Relaxed structures: Pnnm PtO2(100) on P42/mnm SnO2(110)

3 cells of PtO2(100) on 2 of SnO2(110), with [001] along [001]; the film is strained by +1.6% and −1.0% in the plane and −0.1% along its normal. The learned potential PET-MAD placed the film on the substrate, for up to three pairs of terminations. DFT then relaxed up to 6 Å on each side of the interface, with the rest of the substrate held and the rest of the film rigid, and the same atoms of each slab alone.

The interface (108 O, 30 Pt and 24 Sn atoms), relaxed in r2SCAN+rVV10:
162
Lattice="3.2048 0 0 0 13.4405 0 0 0 56" pbc="T T F"
O 3.204 0 6.85
O 3.204 6.721 6.85
O 1.602 2.111 8.023
O 1.602 4.6 8.02
Sn 1.602 6.716 8.015
O 1.602 8.831 8.023
O 1.602 11.32 8.02
Sn 1.602 13.437 8.015
Sn 3.204 3.356 8.286
Sn 3.204 10.076 8.286
O 0.001 6.716 9.463
O 0.001 13.437 9.463
O 3.204 3.359 10.279
O 3.204 10.08 10.279
Sn 0 6.718 11.509
Sn 0 13.438 11.509
O 1.603 1.313 11.556
Sn 1.602 3.358 11.599
O 1.602 5.403 11.557
O 1.603 8.033 11.556
Sn 1.602 10.078 11.599
O 1.602 12.123 11.557
O 0 3.36 12.855
O 0 10.08 12.855
O 0 0 13.603
O 0 6.72 13.603
Sn 1.602 0 14.909
O 1.602 2.054 14.909
Sn 0 3.36 14.909
O 1.602 4.666 14.909
Sn 1.602 6.72 14.909
O 1.602 8.774 14.909
Sn 0 10.08 14.909
O 1.602 11.386 14.909
O 0 0 16.215
O 0 6.72 16.215
O 0 3.36 16.963
O 0 10.08 16.963
Sn 0 0 18.269
O 1.602 1.306 18.269
Sn 1.602 3.36 18.269
O 1.602 5.414 18.269
Sn 0 6.72 18.269
O 1.602 8.026 18.269
Sn 1.602 10.08 18.269
O 1.602 12.134 18.269
O 0 3.36 19.575
O 0 10.08 19.575
O 0 0 20.323
O 0 6.72 20.323
Sn 1.602 0 21.622
O 1.615 2.052 21.619
Sn 0.013 3.356 21.644
O 1.614 4.661 21.646
Sn 1.593 6.727 21.628
O 1.601 8.789 21.608
Sn 3.204 10.078 21.623
O 1.603 11.387 21.64
O 3.186 6.805 22.905
O 3.203 13.435 22.923
O 0.088 3.266 23.715
O 0.024 10.043 23.685
O 1.534 5.377 24.665
Sn 3.183 0.005 24.963
O 1.596 1.317 24.96
Sn 1.758 3.368 25.015
Sn 3.123 6.641 24.957
Sn 1.655 10.025 24.982
O 1.579 12.119 24.982
O 1.545 7.939 25.054
O 0.094 9.839 26.252
O 0.349 3.603 26.425
O 3.03 0.401 26.985
O 2.573 6.068 26.966
O 1.938 11.489 27.649
Pt 0.851 5.081 27.818
Pt 1.409 0.038 28.166
Pt 0.537 10.191 28.173
O 2.214 8.892 28.533
O 2.509 4.34 28.806
O 1.1 1.997 29.017
O 0.884 6.663 29.087
O 2.951 13.275 29.323
O 1.018 10.685 30.006
Pt 2.641 2.783 30.078
Pt 2.452 7.409 30.089
Pt 2.699 11.779 30.577
O 1.031 3.788 30.86
O 0.885 8.211 31.027
O 1.093 12.817 31.1
O 2.59 6.069 31.669
O 2.633 1.613 31.772
O 2.588 10.547 32.071
Pt 1.006 5.053 32.446
Pt 1.022 0.623 32.556
Pt 0.986 9.495 32.58
O 2.604 4.003 33.161
O 2.604 8.483 33.161
O 2.604 12.963 33.161
O 1.002 1.763 34.152
O 1.002 6.243 34.152
O 1.002 10.723 34.152
Pt 2.604 2.827 34.781
Pt 2.604 7.307 34.781
Pt 2.604 11.787 34.781
O 1 3.894 35.408
O 1 8.374 35.408
O 1 12.854 35.408
O 2.602 1.653 36.402
O 2.602 6.134 36.402
O 2.602 10.614 36.402
Pt 1.001 0.588 37.03
Pt 1.001 5.068 37.03
Pt 1.001 9.549 37.03
O 2.604 4.003 37.66
O 2.604 8.483 37.66
O 2.604 12.963 37.66
O 1.002 1.763 38.65
O 1.002 6.243 38.65
O 1.002 10.723 38.65
Pt 2.604 2.827 39.279
Pt 2.604 7.307 39.279
Pt 2.604 11.787 39.279
O 1 3.894 39.907
O 1 8.374 39.907
O 1 12.854 39.907
O 2.602 1.653 40.9
O 2.602 6.134 40.9
O 2.602 10.614 40.9
Pt 1.001 0.588 41.528
Pt 1.001 5.068 41.528
Pt 1.001 9.549 41.528
O 2.604 4.003 42.158
O 2.604 8.483 42.158
O 2.604 12.963 42.158
O 1.002 1.763 43.148
O 1.002 6.243 43.148
O 1.002 10.723 43.148
Pt 2.604 2.827 43.777
Pt 2.604 7.307 43.777
Pt 2.604 11.787 43.777
O 1.002 3.877 44.425
O 1.002 8.357 44.425
O 1.002 12.837 44.425
O 2.603 1.64 45.376
O 2.603 6.12 45.376
O 2.603 10.6 45.376
Pt 1.001 0.586 46.032
Pt 1.001 5.066 46.032
Pt 1.001 9.547 46.032
O 2.605 3.996 46.683
O 2.605 8.476 46.683
O 2.605 12.957 46.683
O 0.999 1.744 47.637
O 0.999 6.224 47.637
O 0.999 10.704 47.637
Pt 2.602 2.815 48.266
Pt 2.602 7.296 48.266
Pt 2.602 11.776 48.266
O 1 3.618 49.115
O 1 8.098 49.115
O 1 12.578 49.115

The strained slab of Pnnm PtO2(100) alone (60 O and 30 Pt atoms), relaxed in r2SCAN+rVV10:
90
Lattice="3.2048 0 0 0 13.4405 0 0 0 35.84" pbc="T T F"
O 2.598 1.324 6.929
O 2.597 5.804 6.929
O 2.597 10.283 6.929
Pt 0.995 0.575 7.828
Pt 0.994 5.055 7.828
Pt 0.994 9.535 7.828
O 2.597 3.983 8.457
O 2.597 8.463 8.457
O 2.598 12.944 8.458
O 0.995 1.764 9.427
O 0.995 6.244 9.427
O 0.996 10.724 9.427
Pt 2.598 2.824 10.063
Pt 2.597 7.304 10.063
Pt 2.598 11.784 10.063
O 0.995 3.869 10.704
O 0.995 8.349 10.704
O 0.996 12.829 10.704
O 2.599 1.634 11.677
O 2.599 6.114 11.677
O 2.599 10.594 11.677
Pt 0.996 0.579 12.306
Pt 0.996 5.059 12.306
Pt 0.996 9.54 12.306
O 2.599 3.998 12.924
O 2.599 8.478 12.924
O 2.599 12.958 12.924
O 0.997 1.758 13.914
O 0.997 6.238 13.914
O 0.997 10.718 13.914
Pt 2.598 2.822 14.543
Pt 2.598 7.302 14.543
Pt 2.598 11.783 14.543
O 0.995 3.889 15.171
O 0.995 8.369 15.171
O 0.995 12.849 15.171
O 2.597 1.649 16.165
O 2.597 6.129 16.165
O 2.597 10.609 16.165
Pt 0.995 0.583 16.793
Pt 0.995 5.063 16.793
Pt 0.995 9.544 16.793
O 2.599 3.998 17.422
O 2.599 8.478 17.422
O 2.599 12.958 17.422
O 0.997 1.758 18.412
O 0.997 6.238 18.412
O 0.997 10.718 18.412
Pt 2.598 2.822 19.041
Pt 2.598 7.302 19.041
Pt 2.598 11.783 19.041
O 0.995 3.889 19.669
O 0.995 8.369 19.669
O 0.995 12.849 19.669
O 2.597 1.649 20.663
O 2.597 6.129 20.663
O 2.597 10.609 20.663
Pt 0.995 0.583 21.291
Pt 0.995 5.063 21.291
Pt 0.995 9.544 21.291
O 2.599 3.998 21.92
O 2.599 8.478 21.92
O 2.599 12.958 21.92
O 0.997 1.758 22.91
O 0.997 6.238 22.91
O 0.997 10.718 22.91
Pt 2.598 2.822 23.539
Pt 2.598 7.302 23.539
Pt 2.598 11.783 23.539
O 0.996 3.872 24.188
O 0.996 8.352 24.188
O 0.996 12.832 24.188
O 2.598 1.635 25.138
O 2.598 6.115 25.138
O 2.598 10.595 25.138
Pt 0.996 0.581 25.794
Pt 0.996 5.062 25.794
Pt 0.996 9.542 25.794
O 2.6 3.991 26.446
O 2.6 8.471 26.446
O 2.6 12.952 26.446
O 0.993 1.739 27.399
O 0.993 6.219 27.399
O 0.993 10.699 27.399
Pt 2.596 2.811 28.029
Pt 2.596 7.291 28.029
Pt 2.596 11.771 28.029
O 0.995 3.613 28.877
O 0.995 8.093 28.877
O 0.995 12.573 28.877
